Relaxed crystal structures

YF3 (P63/mmc), relaxed in r2SCAN:
{"group": "P6_3/mmc", "cell": {"a": 3.92, "c": 6.934}, "sites": [["Y", "2c", "1/3", "2/3", 0.25], ["F", "2b", 0, 0, 0.25], ["F", "4f", "1/3", "2/3", 0.5772]]}

YF3 (Cmcm), relaxed in r2SCAN:
{"group": "Cmcm", "cell": {"a": 3.587, "b": 7.744, "c": 6.885}, "sites": [["Y", "4c", 0, 0.2488, 0.25], ["F", "4c", 0, 0.9494, 0.25], ["F", "8f", 0, 0.3435, 0.5663]]}

YInF6 (Amm2), relaxed in r2SCAN:
{"group": "Amm2", "cell": {"a": 6.766, "b": 3.478, "c": 7.734}, "sites": [["Y", "2a", 0, 0, 0.249], ["In", "2b", 0.5, 0, 0.7561], ["F", "2a", 0, 0, 0.9485], ["F", "2b", 0.5, 0, 0.0575], ["F", "4c", 0.3203, 0, 0.3464], ["F", "4c", 0.1916, 0, 0.6563]]}

YF3 (Pmmn), relaxed in r2SCAN:
{"group": "Pmmn", "origin": 2, "cell": {"a": 4.841, "b": 3.708, "c": 5.183}, "sites": [["Y", "2a", 0.25, 0.25, 0.7591], ["F", "2b", 0.25, 0.75, 0.4403], ["F", "4f", 0.0011, 0.25, 0.1444]]}

LaF3 (Pmmn), relaxed in r2SCAN:
{"group": "Pmmn", "origin": 2, "cell": {"a": 5.288, "b": 4.165, "c": 4.606}, "sites": [["La", "2a", 0.25, 0.25, 0.7208], ["F", "2b", 0.25, 0.75, 0.3803], ["F", "4f", 0.0035, 0.25, 0.1741]]}

TlYF6 (Amm2), relaxed in r2SCAN:
{"group": "Amm2", "cell": {"a": 6.898, "b": 3.547, "c": 7.805}, "sites": [["Y", "2a", 0, 0, 0.249], ["Tl", "2b", 0.5, 0, 0.7495], ["F", "2a", 0, 0, 0.9481], ["F", "2b", 0.5, 0, 0.0545], ["F", "4c", 0.315, 0, 0.346], ["F", "4c", 0.1832, 0, 0.6554]]}

TlYF6 (Amm2), relaxed in HSE06:
{"group": "Amm2", "cell": {"a": 6.915, "b": 3.522, "c": 7.873}, "sites": [["Y", "2a", 0, 0, 0.249], ["Tl", "2b", 0.5, 0, 0.7525], ["F", "2a", 0, 0, 0.9476], ["F", "2b", 0.5, 0, 0.0589], ["F", "4c", 0.3163, 0, 0.3461], ["F", "4c", 0.1839, 0, 0.6579]]}
